Relaxed surfaces of Ti5N2 (C2/c)

Miller indices refer to the conventional cell with roughly a = 13.3 Å, b = 5.0 Å, c = 5.8 Å, beta = 104.3°. A slab's termination, or an adsorbate's site, needn't be the most stable one. Unless it was free, the lattice is the bulk crystal's, which may come from another functional.

A (510) slab with H added as an adsorbate (HN16Ti40), relaxed in RPBE with the first 41 atoms held:
57
Lattice="5.7869 0 0 -1.6385 14.1782 0 0 0 23.9435" pbc="T T F"
N 1.375 1.676 6.996
Ti 0.456 3.463 7.028
N 4.472 4.124 6.991
Ti 5.364 0.658 7.235
Ti 2.091 9.101 7.246
N 3.809 10.244 7.162
Ti 1.033 6.402 7.326
Ti 2.752 11.986 7.307
Ti 3.165 2.733 7.42
Ti 2.452 0.027 7.504
Ti 3.856 5.866 7.496
Ti -0.807 8.605 7.465
Ti -0.235 11.335 7.593
N 2.57 13.668 8.444
N 0.898 8.017 8.5
Ti 1.115 1.867 9.286
Ti 1.972 4.649 9.324
Ti 3.696 10.246 9.448
Ti -1.427 13.14 9.374
Ti 4.949 4.038 9.527
N 3.777 5.757 9.528
Ti 2.621 7.49 9.549
N -0.332 11.384 9.647
Ti 3.957 1.102 9.744
Ti 1.437 12.481 9.709
Ti -0.29 6.937 9.827
Ti 0.788 9.648 9.763
N 0.836 3.452 10.627
N 2.545 9.181 10.817
Ti 3.671 5.697 11.616
Ti 1.944 0.153 11.734
Ti 2.593 2.986 11.68
Ti -0.576 11.532 11.699
N 3.713 1.25 11.797
Ti 0.761 5.144 11.895
N -0.395 6.877 11.915
Ti 4.22 8.596 11.917
Ti 5.472 2.387 11.996
Ti 1.409 7.985 12.119
Ti 3.17 13.672 12.07
Ti 2.266 10.766 12.158
N 2.48 4.618 12.944
N -0.825 13.146 13.009
Ti 3.589 1.257 13.871
Ti -0.478 6.766 13.946
Ti 4.172 4.022 13.984
Ti 0.213 9.904 14.023
Ti 0.936 12.641 13.963
Ti 0.656 0.683 14.138
Ti 2.347 6.238 14.116
Ti 1.267 3.551 14.193
Ti 3.785 11.993 14.207
N 5.338 2.381 14.272
N 4.7 8.512 14.449
Ti 2.932 9.185 14.412
N 1.996 10.971 14.429
H 2.338 0.146 15.006

A (510) slab with H added as an adsorbate (HN16Ti40), relaxed in RPBE with the first 41 atoms held:
57
Lattice="5.7869 0 0 -1.6385 14.1782 0 0 0 23.9435" pbc="T T F"
N 1.375 1.676 6.996
Ti 0.456 3.463 7.028
N 4.472 4.124 6.991
Ti 5.364 0.658 7.235
Ti 2.091 9.101 7.246
N 3.809 10.244 7.162
Ti 1.033 6.402 7.326
Ti 2.752 11.986 7.307
Ti 3.165 2.733 7.42
Ti 2.452 0.027 7.504
Ti 3.856 5.866 7.496
Ti -0.807 8.605 7.465
Ti -0.235 11.335 7.593
N 2.57 13.668 8.444
N 0.898 8.017 8.5
Ti 1.115 1.867 9.286
Ti 1.972 4.649 9.324
Ti 3.696 10.246 9.448
Ti -1.427 13.14 9.374
Ti 4.949 4.038 9.527
N 3.777 5.757 9.528
Ti 2.621 7.49 9.549
N -0.332 11.384 9.647
Ti 3.957 1.102 9.744
Ti 1.437 12.481 9.709
Ti -0.29 6.937 9.827
Ti 0.788 9.648 9.763
N 0.836 3.452 10.627
N 2.545 9.181 10.817
Ti 3.671 5.697 11.616
Ti 1.944 0.153 11.734
Ti 2.593 2.986 11.68
Ti -0.576 11.532 11.699
N 3.713 1.25 11.797
Ti 0.761 5.144 11.895
N -0.395 6.877 11.915
Ti 4.22 8.596 11.917
Ti 5.472 2.387 11.996
Ti 1.409 7.985 12.119
Ti 3.17 13.672 12.07
Ti 2.266 10.766 12.158
N 2.488 4.616 12.947
N -0.837 13.145 12.94
Ti 3.623 1.289 13.844
Ti -0.469 6.77 13.948
Ti 4.197 4.022 13.976
Ti 0.223 9.903 14.021
Ti 0.865 12.615 13.985
Ti 2.356 6.235 14.115
Ti 0.611 0.615 14.178
Ti 1.3 3.519 14.194
N 5.371 2.37 14.275
Ti 3.793 12.04 14.264
Ti 2.945 9.205 14.402
N 2.009 10.988 14.432
N 4.706 8.511 14.463
H -0.641 13.165 15.322

A (510) slab with H added as an adsorbate (HN16Ti40), relaxed in RPBE with the first 41 atoms held:
57
Lattice="5.7869 0 0 -1.6385 14.1782 0 0 0 23.9435" pbc="T T F"
N 1.375 1.676 6.996
Ti 0.456 3.463 7.028
N 4.472 4.124 6.991
Ti 5.364 0.658 7.235
Ti 2.091 9.101 7.246
N 3.809 10.244 7.162
Ti 1.033 6.402 7.326
Ti 2.752 11.986 7.307
Ti 3.165 2.733 7.42
Ti 2.452 0.027 7.504
Ti 3.856 5.866 7.496
Ti -0.807 8.605 7.465
Ti -0.235 11.335 7.593
N 2.57 13.668 8.444
N 0.898 8.017 8.5
Ti 1.115 1.867 9.286
Ti 1.972 4.649 9.324
Ti 3.696 10.246 9.448
Ti -1.427 13.14 9.374
Ti 4.949 4.038 9.527
N 3.777 5.757 9.528
Ti 2.621 7.49 9.549
N -0.332 11.384 9.647
Ti 3.957 1.102 9.744
Ti 1.437 12.481 9.709
Ti -0.29 6.937 9.827
Ti 0.788 9.648 9.763
N 0.836 3.452 10.627
N 2.545 9.181 10.817
Ti 3.671 5.697 11.616
Ti 1.944 0.153 11.734
Ti 2.593 2.986 11.68
Ti -0.576 11.532 11.699
N 3.713 1.25 11.797
Ti 0.761 5.144 11.895
N -0.395 6.877 11.915
Ti 4.22 8.596 11.917
Ti 5.472 2.387 11.996
Ti 1.409 7.985 12.119
Ti 3.17 13.672 12.07
Ti 2.266 10.766 12.158
N 2.479 4.62 12.952
N -0.836 13.142 13.012
Ti 3.586 1.337 13.859
Ti -0.466 6.776 13.944
Ti 0.931 12.591 13.926
Ti 4.227 4.058 13.954
Ti 0.215 9.902 14.02
Ti 0.638 0.661 14.129
Ti 2.355 6.224 14.121
Ti 1.324 3.48 14.212
Ti 3.802 11.968 14.21
N 5.328 2.403 14.252
Ti 2.921 9.165 14.413
N 4.696 8.511 14.466
N 2.005 10.95 14.451
H 2.017 1.797 15.016

A (510) slab with OH added as an adsorbate (HN16OTi40), relaxed in RPBE with the first 41 atoms held:
58
Lattice="5.7869 0 0 -1.6385 14.1782 0 0 0 23.9435" pbc="T T F"
N 1.375 1.676 6.996
Ti 0.456 3.463 7.028
N 4.472 4.124 6.991
Ti 5.364 0.658 7.235
Ti 2.091 9.101 7.246
N 3.809 10.244 7.162
Ti 1.033 6.402 7.326
Ti 2.752 11.986 7.307
Ti 3.165 2.733 7.42
Ti 2.452 0.027 7.504
Ti 3.856 5.866 7.496
Ti -0.807 8.605 7.465
Ti -0.235 11.335 7.593
N 2.57 13.668 8.444
N 0.898 8.017 8.5
Ti 1.115 1.867 9.286
Ti 1.972 4.649 9.324
Ti 3.696 10.246 9.448
Ti -1.427 13.14 9.374
Ti 4.949 4.038 9.527
N 3.777 5.757 9.528
Ti 2.621 7.49 9.549
N -0.332 11.384 9.647
Ti 3.957 1.102 9.744
Ti 1.437 12.481 9.709
Ti -0.29 6.937 9.827
Ti 0.788 9.648 9.763
N 0.836 3.452 10.627
N 2.545 9.181 10.817
Ti 3.671 5.697 11.616
Ti 1.944 0.153 11.734
Ti 2.593 2.986 11.68
Ti -0.576 11.532 11.699
N 3.713 1.25 11.797
Ti 0.761 5.144 11.895
N -0.395 6.877 11.915
Ti 4.22 8.596 11.917
Ti 5.472 2.387 11.996
Ti 1.409 7.985 12.119
Ti 3.17 13.672 12.07
Ti 2.266 10.766 12.158
N 2.489 4.622 12.944
N -0.843 13.144 12.952
Ti 3.613 1.323 13.829
Ti -0.466 6.76 13.948
Ti 4.199 4.033 13.974
Ti 0.218 9.882 13.99
Ti 0.879 12.606 13.97
Ti 2.355 6.239 14.113
Ti 0.616 0.657 14.184
Ti 1.311 3.526 14.198
N 5.369 2.383 14.27
Ti 3.764 11.996 14.276
Ti 2.948 9.191 14.415
N 1.989 10.97 14.428
N 4.705 8.496 14.457
O -0.73 13.209 15.481
H -0.626 13.239 16.443

A (510) slab with OH added as an adsorbate (HN16OTi40), relaxed in RPBE with the first 41 atoms held:
58
Lattice="5.7869 0 0 -1.6385 14.1782 0 0 0 23.9435" pbc="T T F"
N 1.375 1.676 6.996
Ti 0.456 3.463 7.028
N 4.472 4.124 6.991
Ti 5.364 0.658 7.235
Ti 2.091 9.101 7.246
N 3.809 10.244 7.162
Ti 1.033 6.402 7.326
Ti 2.752 11.986 7.307
Ti 3.165 2.733 7.42
Ti 2.452 0.027 7.504
Ti 3.856 5.866 7.496
Ti -0.807 8.605 7.465
Ti -0.235 11.335 7.593
N 2.57 13.668 8.444
N 0.898 8.017 8.5
Ti 1.115 1.867 9.286
Ti 1.972 4.649 9.324
Ti 3.696 10.246 9.448
Ti -1.427 13.14 9.374
Ti 4.949 4.038 9.527
N 3.777 5.757 9.528
Ti 2.621 7.49 9.549
N -0.332 11.384 9.647
Ti 3.957 1.102 9.744
Ti 1.437 12.481 9.709
Ti -0.29 6.937 9.827
Ti 0.788 9.648 9.763
N 0.836 3.452 10.627
N 2.545 9.181 10.817
Ti 3.671 5.697 11.616
Ti 1.944 0.153 11.734
Ti 2.593 2.986 11.68
Ti -0.576 11.532 11.699
N 3.713 1.25 11.797
Ti 0.761 5.144 11.895
N -0.395 6.877 11.915
Ti 4.22 8.596 11.917
Ti 5.472 2.387 11.996
Ti 1.409 7.985 12.119
Ti 3.17 13.672 12.07
Ti 2.266 10.766 12.158
N 2.475 4.615 12.944
N -0.821 13.146 13.004
Ti 3.617 1.295 13.85
Ti -0.514 6.746 13.913
Ti 0.949 12.607 13.927
Ti 4.165 4.025 13.959
Ti 0.206 9.963 13.986
Ti 0.634 0.652 14.137
Ti 1.272 3.53 14.186
Ti 2.3 6.23 14.23
Ti 3.822 11.972 14.208
N 5.346 2.388 14.284
N 4.708 8.555 14.286
N 2.054 10.92 14.426
Ti 2.88 9.068 14.493
O 2.222 7.583 15.756
H 2.635 7.371 16.61

A (510) slab with OH added as an adsorbate (HN16OTi40), relaxed in RPBE with the first 41 atoms held:
58
Lattice="5.7869 0 0 -1.6385 14.1782 0 0 0 23.9435" pbc="T T F"
N 1.375 1.676 6.996
Ti 0.456 3.463 7.028
N 4.472 4.124 6.991
Ti 5.364 0.658 7.235
Ti 2.091 9.101 7.246
N 3.809 10.244 7.162
Ti 1.033 6.402 7.326
Ti 2.752 11.986 7.307
Ti 3.165 2.733 7.42
Ti 2.452 0.027 7.504
Ti 3.856 5.866 7.496
Ti -0.807 8.605 7.465
Ti -0.235 11.335 7.593
N 2.57 13.668 8.444
N 0.898 8.017 8.5
Ti 1.115 1.867 9.286
Ti 1.972 4.649 9.324
Ti 3.696 10.246 9.448
Ti -1.427 13.14 9.374
Ti 4.949 4.038 9.527
N 3.777 5.757 9.528
Ti 2.621 7.49 9.549
N -0.332 11.384 9.647
Ti 3.957 1.102 9.744
Ti 1.437 12.481 9.709
Ti -0.29 6.937 9.827
Ti 0.788 9.648 9.763
N 0.836 3.452 10.627
N 2.545 9.181 10.817
Ti 3.671 5.697 11.616
Ti 1.944 0.153 11.734
Ti 2.593 2.986 11.68
Ti -0.576 11.532 11.699
N 3.713 1.25 11.797
Ti 0.761 5.144 11.895
N -0.395 6.877 11.915
Ti 4.22 8.596 11.917
Ti 5.472 2.387 11.996
Ti 1.409 7.985 12.119
Ti 3.17 13.672 12.07
Ti 2.266 10.766 12.158
N 2.486 4.62 12.943
N -0.821 13.14 13.011
Ti 3.627 1.261 13.885
Ti 4.181 4.025 13.975
Ti -0.474 6.759 13.952
Ti 0.186 9.889 14.039
Ti 0.908 12.629 14.009
Ti 2.35 6.242 14.118
Ti 0.663 0.656 14.153
Ti 1.262 3.571 14.183
Ti 3.766 11.956 14.171
N 5.359 2.373 14.269
Ti 2.918 9.177 14.414
N 1.972 10.962 14.434
N 4.687 8.491 14.486
O 2.416 0.22 15.276
H 2.48 0.202 16.244

A (100) slab with H added as an adsorbate (HN16Ti40), relaxed in RPBE with the first 42 atoms held:
57
Lattice="5.7869 0 0 0 10.0826 0 0 0 27.689" pbc="T T F"
Ti 1.374 4.873 6.367
Ti 4.268 5.209 6.367
Ti 2.503 2.338 7.399
Ti 5.396 7.745 7.399
Ti 5.333 2.859 7.459
Ti 2.439 7.223 7.459
N 4.134 1.222 7.929
N 1.241 8.861 7.929
N 1.272 3.808 8.087
N 4.165 6.274 8.087
Ti 0.07 0.313 8.739
Ti 2.963 9.769 8.739
Ti 3.001 4.722 8.833
Ti 0.108 5.361 8.833
Ti 4.054 2.211 9.922
Ti 1.162 2.832 9.927
Ti 4.056 7.251 9.927
Ti 1.16 7.871 9.922
N 5.773 1.281 10.636
N 2.879 8.802 10.636
N 2.889 3.737 10.703
N 5.783 6.346 10.703
Ti 1.692 0.29 11.253
Ti 4.623 4.734 11.3
Ti 1.729 5.349 11.3
Ti 4.586 9.793 11.253
Ti 5.595 2.145 12.595
Ti 2.702 2.844 12.595
Ti 5.595 7.239 12.595
Ti 2.702 7.938 12.595
Ti 3.711 0.29 13.936
Ti 0.781 4.734 13.889
Ti 3.674 5.349 13.889
Ti 0.817 9.793 13.936
N 2.514 3.737 14.486
N 5.407 6.346 14.486
N 5.417 1.281 14.553
N 2.524 8.802 14.553
Ti 1.349 2.211 15.267
Ti 4.241 2.832 15.262
Ti 1.347 7.251 15.262
Ti 4.243 7.871 15.267
Ti 2.397 4.722 16.364
Ti 5.293 5.359 16.356
Ti 5.318 0.322 16.453
Ti 2.428 9.761 16.452
N 4.133 3.8 17.096
N 1.241 6.28 17.104
N 1.252 1.228 17.25
N 4.16 8.862 17.259
Ti 2.973 7.227 17.749
Ti 2.911 2.309 17.751
Ti 0.077 2.859 17.779
Ti 0.032 7.772 17.767
Ti 3.994 4.809 18.832
Ti 1.09 5.246 18.82
H 5.655 3.83 19.486

A (100) slab with H added as an adsorbate (HN16Ti40), relaxed in RPBE with the first 42 atoms held:
57
Lattice="5.7869 0 0 0 10.0826 0 0 0 27.689" pbc="T T F"
Ti 1.374 4.873 6.367
Ti 4.268 5.209 6.367
Ti 2.503 2.338 7.399
Ti 5.396 7.745 7.399
Ti 5.333 2.859 7.459
Ti 2.439 7.223 7.459
N 4.134 1.222 7.929
N 1.241 8.861 7.929
N 1.272 3.808 8.087
N 4.165 6.274 8.087
Ti 0.07 0.313 8.739
Ti 2.963 9.769 8.739
Ti 3.001 4.722 8.833
Ti 0.108 5.361 8.833
Ti 4.054 2.211 9.922
Ti 1.162 2.832 9.927
Ti 4.056 7.251 9.927
Ti 1.16 7.871 9.922
N 5.773 1.281 10.636
N 2.879 8.802 10.636
N 2.889 3.737 10.703
N 5.783 6.346 10.703
Ti 1.692 0.29 11.253
Ti 4.623 4.734 11.3
Ti 1.729 5.349 11.3
Ti 4.586 9.793 11.253
Ti 5.595 2.145 12.595
Ti 2.702 2.844 12.595
Ti 5.595 7.239 12.595
Ti 2.702 7.938 12.595
Ti 3.711 0.29 13.936
Ti 0.781 4.734 13.889
Ti 3.674 5.349 13.889
Ti 0.817 9.793 13.936
N 2.514 3.737 14.486
N 5.407 6.346 14.486
N 5.417 1.281 14.553
N 2.524 8.802 14.553
Ti 1.349 2.211 15.267
Ti 4.241 2.832 15.262
Ti 1.347 7.251 15.262
Ti 4.243 7.871 15.267
Ti 2.398 4.727 16.355
Ti 5.301 5.367 16.365
Ti 5.323 0.324 16.451
Ti 2.43 9.772 16.452
N 4.129 3.823 17.052
N 1.244 6.284 17.1
N 1.259 1.251 17.252
N 4.156 8.87 17.26
Ti 2.972 7.231 17.742
Ti 2.916 2.326 17.804
Ti 0.027 2.834 17.788
Ti 0.025 7.775 17.769
Ti 4.016 4.75 18.839
Ti 1.132 5.253 18.82
H 4.299 2.776 19.215

A (100) slab with OH added as an adsorbate (HN16OTi40), relaxed in RPBE with the first 42 atoms held:
58
Lattice="5.7869 0 0 0 10.0826 0 0 0 27.689" pbc="T T F"
Ti 1.374 4.873 6.367
Ti 4.268 5.209 6.367
Ti 2.503 2.338 7.399
Ti 5.396 7.745 7.399
Ti 5.333 2.859 7.459
Ti 2.439 7.223 7.459
N 4.134 1.222 7.929
N 1.241 8.861 7.929
N 1.272 3.808 8.087
N 4.165 6.274 8.087
Ti 0.07 0.313 8.739
Ti 2.963 9.769 8.739
Ti 3.001 4.722 8.833
Ti 0.108 5.361 8.833
Ti 4.054 2.211 9.922
Ti 1.162 2.832 9.927
Ti 4.056 7.251 9.927
Ti 1.16 7.871 9.922
N 5.773 1.281 10.636
N 2.879 8.802 10.636
N 2.889 3.737 10.703
N 5.783 6.346 10.703
Ti 1.692 0.29 11.253
Ti 4.623 4.734 11.3
Ti 1.729 5.349 11.3
Ti 4.586 9.793 11.253
Ti 5.595 2.145 12.595
Ti 2.702 2.844 12.595
Ti 5.595 7.239 12.595
Ti 2.702 7.938 12.595
Ti 3.711 0.29 13.936
Ti 0.781 4.734 13.889
Ti 3.674 5.349 13.889
Ti 0.817 9.793 13.936
N 2.514 3.737 14.486
N 5.407 6.346 14.486
N 5.417 1.281 14.553
N 2.524 8.802 14.553
Ti 1.349 2.211 15.267
Ti 4.241 2.832 15.262
Ti 1.347 7.251 15.262
Ti 4.243 7.871 15.267
Ti 2.4 4.708 16.372
Ti 5.296 5.37 16.369
Ti 2.426 9.749 16.449
Ti 5.32 0.327 16.453
N 4.147 3.816 17.113
N 1.229 6.26 17.115
N 1.262 1.215 17.261
N 4.159 8.87 17.262
Ti 2.938 2.289 17.73
Ti 0.069 2.856 17.727
Ti 2.966 7.224 17.683
Ti 0.026 7.765 17.76
Ti 3.975 4.807 18.902
Ti 1.2 5.248 18.907
O 2.57 4.9 20.382
H 2.465 4.214 21.062

A (100) slab with OH added as an adsorbate (HN16OTi40), relaxed in RPBE with the first 42 atoms held:
58
Lattice="5.7869 0 0 0 10.0826 0 0 0 27.689" pbc="T T F"
Ti 1.374 4.873 6.367
Ti 4.268 5.209 6.367
Ti 2.503 2.338 7.399
Ti 5.396 7.745 7.399
Ti 5.333 2.859 7.459
Ti 2.439 7.223 7.459
N 4.134 1.222 7.929
N 1.241 8.861 7.929
N 1.272 3.808 8.087
N 4.165 6.274 8.087
Ti 0.07 0.313 8.739
Ti 2.963 9.769 8.739
Ti 3.001 4.722 8.833
Ti 0.108 5.361 8.833
Ti 4.054 2.211 9.922
Ti 1.162 2.832 9.927
Ti 4.056 7.251 9.927
Ti 1.16 7.871 9.922
N 5.773 1.281 10.636
N 2.879 8.802 10.636
N 2.889 3.737 10.703
N 5.783 6.346 10.703
Ti 1.692 0.29 11.253
Ti 4.623 4.734 11.3
Ti 1.729 5.349 11.3
Ti 4.586 9.793 11.253
Ti 5.595 2.145 12.595
Ti 2.702 2.844 12.595
Ti 5.595 7.239 12.595
Ti 2.702 7.938 12.595
Ti 3.711 0.29 13.936
Ti 0.781 4.734 13.889
Ti 3.674 5.349 13.889
Ti 0.817 9.793 13.936
N 2.514 3.737 14.486
N 5.407 6.346 14.486
N 5.417 1.281 14.553
N 2.524 8.802 14.553
Ti 1.349 2.211 15.267
Ti 4.241 2.832 15.262
Ti 1.347 7.251 15.262
Ti 4.243 7.871 15.267
Ti 2.398 4.71 16.375
Ti 5.293 5.368 16.369
Ti 2.424 9.748 16.448
Ti 5.318 0.331 16.455
N 4.147 3.817 17.111
N 1.228 6.267 17.109
N 1.265 1.214 17.264
N 4.156 8.872 17.262
Ti 2.956 2.278 17.725
Ti 0.076 2.856 17.728
Ti 2.959 7.237 17.69
Ti 0.025 7.767 17.765
Ti 3.965 4.785 18.903
Ti 1.165 5.28 18.902
O 2.563 4.98 20.371
H 2.654 5.529 21.167

A (112) slab with H added as an adsorbate (HN16Ti40), relaxed in RPBE with the first 41 atoms held:
57
Lattice="7.1566 0 0 -2.2263 11.4101 0 0 0 23.9601" pbc="T T F"
N 1.461 4.411 6.698
N 1.46 0.611 7.038
N 4.872 5.241 7.093
Ti 2.862 5.59 7.149
Ti 6.581 0.952 7.16
Ti 0.876 7.847 7.166
Ti 4.605 3.201 7.313
Ti -1.005 10.026 7.271
Ti 1.749 2.607 7.359
Ti 3.536 0.428 7.503
Ti -0.264 4.904 7.483
Ti 5.259 7.24 7.477
Ti 3.256 9.439 7.564
N 5.069 1.551 8.4
N -0.512 8.462 8.476
Ti 1.308 0.592 9.314
Ti 6.507 2.725 9.428
Ti 4.795 5.153 9.373
Ti 1.006 9.629 9.373
N -0.244 4.75 9.53
Ti 2.817 7.304 9.477
Ti -0.034 6.819 9.632
N 3.113 9.367 9.584
Ti 5.646 0.021 9.673
Ti 1.844 4.55 9.759
Ti 5.177 9.021 9.805
Ti 3.673 2.131 9.852
N -0.081 1.17 10.741
N 3.317 5.683 10.72
Ti -0.437 4.722 11.608
Ti 1.392 2.303 11.701
Ti 2.99 9.242 11.655
Ti 3.27 0.034 11.828
Ti 4.747 6.832 11.787
N 3.48 2.103 11.931
N 5.054 8.896 11.876
Ti 3.885 4.128 12.033
Ti -1.808 10.959 11.983
Ti 5.598 1.699 12.087
Ti 1.928 6.261 12.147
Ti 0.004 8.634 12.087
N 1.524 9.798 12.996
N 5.323 5.302 13.065
Ti 4.86 8.856 13.903
Ti 3.496 1.951 13.973
Ti -0.307 6.434 13.967
Ti 2.911 11.012 14.018
Ti 5.787 3.65 14.144
Ti 1.479 4.246 14.089
Ti 2.052 8.231 14.215
Ti 0.376 1.238 14.296
Ti 3.798 5.882 14.297
Ti 0.117 10.375 14.296
N 5.518 1.604 14.354
N 1.76 6.244 14.414
N 1.762 2.438 14.736
H 3.343 9.413 15.079

A (112) slab with H added as an adsorbate (HN16Ti40), relaxed in RPBE with the first 41 atoms held:
57
Lattice="7.1566 0 0 -2.2263 11.4101 0 0 0 23.9601" pbc="T T F"
N 1.461 4.411 6.698
N 1.46 0.611 7.038
N 4.872 5.241 7.093
Ti 2.862 5.59 7.149
Ti 6.581 0.952 7.16
Ti 0.876 7.847 7.166
Ti 4.605 3.201 7.313
Ti -1.005 10.026 7.271
Ti 1.749 2.607 7.359
Ti 3.536 0.428 7.503
Ti -0.264 4.904 7.483
Ti 5.259 7.24 7.477
Ti 3.256 9.439 7.564
N 5.069 1.551 8.4
N -0.512 8.462 8.476
Ti 1.308 0.592 9.314
Ti 6.507 2.725 9.428
Ti 4.795 5.153 9.373
Ti 1.006 9.629 9.373
N -0.244 4.75 9.53
Ti 2.817 7.304 9.477
Ti -0.034 6.819 9.632
N 3.113 9.367 9.584
Ti 5.646 0.021 9.673
Ti 1.844 4.55 9.759
Ti 5.177 9.021 9.805
Ti 3.673 2.131 9.852
N -0.081 1.17 10.741
N 3.317 5.683 10.72
Ti -0.437 4.722 11.608
Ti 1.392 2.303 11.701
Ti 2.99 9.242 11.655
Ti 3.27 0.034 11.828
Ti 4.747 6.832 11.787
N 3.48 2.103 11.931
N 5.054 8.896 11.876
Ti 3.885 4.128 12.033
Ti -1.808 10.959 11.983
Ti 5.598 1.699 12.087
Ti 1.928 6.261 12.147
Ti 0.004 8.634 12.087
N 1.522 9.807 12.986
N 5.33 5.296 13.061
Ti 4.935 8.732 13.917
Ti 3.502 1.95 13.978
Ti -0.33 6.452 13.985
Ti 2.904 11.023 13.995
Ti 5.797 3.647 14.136
Ti 1.491 4.247 14.124
Ti 1.967 8.233 14.175
Ti 0.377 1.283 14.319
Ti 3.83 5.97 14.304
Ti 0.108 10.432 14.27
N 5.52 1.612 14.364
N 1.765 6.242 14.409
N 1.787 2.447 14.78
H 5.268 7.113 15.071

A (112) slab with H added as an adsorbate (HN16Ti40), relaxed in RPBE with the first 41 atoms held:
57
Lattice="7.1566 0 0 -2.2263 11.4101 0 0 0 23.9601" pbc="T T F"
N 1.461 4.411 6.698
N 1.46 0.611 7.038
N 4.872 5.241 7.093
Ti 2.862 5.59 7.149
Ti 6.581 0.952 7.16
Ti 0.876 7.847 7.166
Ti 4.605 3.201 7.313
Ti -1.005 10.026 7.271
Ti 1.749 2.607 7.359
Ti 3.536 0.428 7.503
Ti -0.264 4.904 7.483
Ti 5.259 7.24 7.477
Ti 3.256 9.439 7.564
N 5.069 1.551 8.4
N -0.512 8.462 8.476
Ti 1.308 0.592 9.314
Ti 6.507 2.725 9.428
Ti 4.795 5.153 9.373
Ti 1.006 9.629 9.373
N -0.244 4.75 9.53
Ti 2.817 7.304 9.477
Ti -0.034 6.819 9.632
N 3.113 9.367 9.584
Ti 5.646 0.021 9.673
Ti 1.844 4.55 9.759
Ti 5.177 9.021 9.805
Ti 3.673 2.131 9.852
N -0.081 1.17 10.741
N 3.317 5.683 10.72
Ti -0.437 4.722 11.608
Ti 1.392 2.303 11.701
Ti 2.99 9.242 11.655
Ti 3.27 0.034 11.828
Ti 4.747 6.832 11.787
N 3.48 2.103 11.931
N 5.054 8.896 11.876
Ti 3.885 4.128 12.033
Ti -1.808 10.959 11.983
Ti 5.598 1.699 12.087
Ti 1.928 6.261 12.147
Ti 0.004 8.634 12.087
N 1.519 9.796 12.951
N 5.327 5.299 13.064
Ti 4.918 8.818 13.899
Ti 3.501 1.948 13.97
Ti -0.3 6.437 13.953
Ti 2.869 11.009 14.031
Ti 5.794 3.643 14.142
Ti 1.493 4.255 14.092
Ti 1.998 8.259 14.236
Ti 0.38 1.235 14.295
Ti 3.816 5.907 14.298
Ti 0.138 10.385 14.31
N 5.523 1.594 14.359
N 1.784 6.263 14.41
N 1.766 2.442 14.727
H 1.8 9.897 15.37

A (112) slab with OH added as an adsorbate (HN16OTi40), relaxed in RPBE with the first 41 atoms held:
58
Lattice="7.1566 0 0 -2.2263 11.4101 0 0 0 23.9601" pbc="T T F"
N 1.461 4.411 6.698
N 1.46 0.611 7.038
N 4.872 5.241 7.093
Ti 2.862 5.59 7.149
Ti 6.581 0.952 7.16
Ti 0.876 7.847 7.166
Ti 4.605 3.201 7.313
Ti -1.005 10.026 7.271
Ti 1.749 2.607 7.359
Ti 3.536 0.428 7.503
Ti -0.264 4.904 7.483
Ti 5.259 7.24 7.477
Ti 3.256 9.439 7.564
N 5.069 1.551 8.4
N -0.512 8.462 8.476
Ti 1.308 0.592 9.314
Ti 6.507 2.725 9.428
Ti 4.795 5.153 9.373
Ti 1.006 9.629 9.373
N -0.244 4.75 9.53
Ti 2.817 7.304 9.477
Ti -0.034 6.819 9.632
N 3.113 9.367 9.584
Ti 5.646 0.021 9.673
Ti 1.844 4.55 9.759
Ti 5.177 9.021 9.805
Ti 3.673 2.131 9.852
N -0.081 1.17 10.741
N 3.317 5.683 10.72
Ti -0.437 4.722 11.608
Ti 1.392 2.303 11.701
Ti 2.99 9.242 11.655
Ti 3.27 0.034 11.828
Ti 4.747 6.832 11.787
N 3.48 2.103 11.931
N 5.054 8.896 11.876
Ti 3.885 4.128 12.033
Ti -1.808 10.959 11.983
Ti 5.598 1.699 12.087
Ti 1.928 6.261 12.147
Ti 0.004 8.634 12.087
N 5.32 5.295 13.019
N 1.521 9.805 12.989
Ti 4.883 8.842 13.886
Ti 3.501 1.942 13.971
Ti 1.504 4.221 14.044
Ti -0.305 6.394 13.971
Ti 2.911 11.027 13.982
Ti 5.758 3.68 14.239
Ti 1.986 8.236 14.192
Ti 0.382 1.312 14.323
Ti 3.8 5.905 14.345
Ti 0.116 10.435 14.275
N 5.521 1.639 14.361
N 1.776 6.223 14.406
N 1.805 2.456 14.811
O 5.357 5.253 15.578
H 5.438 5.295 16.543

A (112) slab with OH added as an adsorbate (HN16OTi40), relaxed in RPBE with the first 41 atoms held:
58
Lattice="7.1566 0 0 -2.2263 11.4101 0 0 0 23.9601" pbc="T T F"
N 1.461 4.411 6.698
N 1.46 0.611 7.038
N 4.872 5.241 7.093
Ti 2.862 5.59 7.149
Ti 6.581 0.952 7.16
Ti 0.876 7.847 7.166
Ti 4.605 3.201 7.313
Ti -1.005 10.026 7.271
Ti 1.749 2.607 7.359
Ti 3.536 0.428 7.503
Ti -0.264 4.904 7.483
Ti 5.259 7.24 7.477
Ti 3.256 9.439 7.564
N 5.069 1.551 8.4
N -0.512 8.462 8.476
Ti 1.308 0.592 9.314
Ti 6.507 2.725 9.428
Ti 4.795 5.153 9.373
Ti 1.006 9.629 9.373
N -0.244 4.75 9.53
Ti 2.817 7.304 9.477
Ti -0.034 6.819 9.632
N 3.113 9.367 9.584
Ti 5.646 0.021 9.673
Ti 1.844 4.55 9.759
Ti 5.177 9.021 9.805
Ti 3.673 2.131 9.852
N -0.081 1.17 10.741
N 3.317 5.683 10.72
Ti -0.437 4.722 11.608
Ti 1.392 2.303 11.701
Ti 2.99 9.242 11.655
Ti 3.27 0.034 11.828
Ti 4.747 6.832 11.787
N 3.48 2.103 11.931
N 5.054 8.896 11.876
Ti 3.885 4.128 12.033
Ti -1.808 10.959 11.983
Ti 5.598 1.699 12.087
Ti 1.928 6.261 12.147
Ti 0.004 8.634 12.087
N 1.522 9.808 12.978
N 5.337 5.295 13.068
Ti 4.938 8.773 13.922
Ti 3.501 1.948 13.979
Ti -0.317 6.432 14.017
Ti 2.908 11.015 13.989
Ti 5.816 3.617 14.12
Ti 1.492 4.228 14.142
Ti 1.978 8.227 14.139
Ti 0.381 1.258 14.324
Ti 3.85 5.905 14.33
Ti 0.12 10.449 14.271
N 5.519 1.598 14.365
N 1.779 6.231 14.412
N 1.784 2.428 14.795
O 5.205 7.213 15.322
H 5.299 7.335 16.28
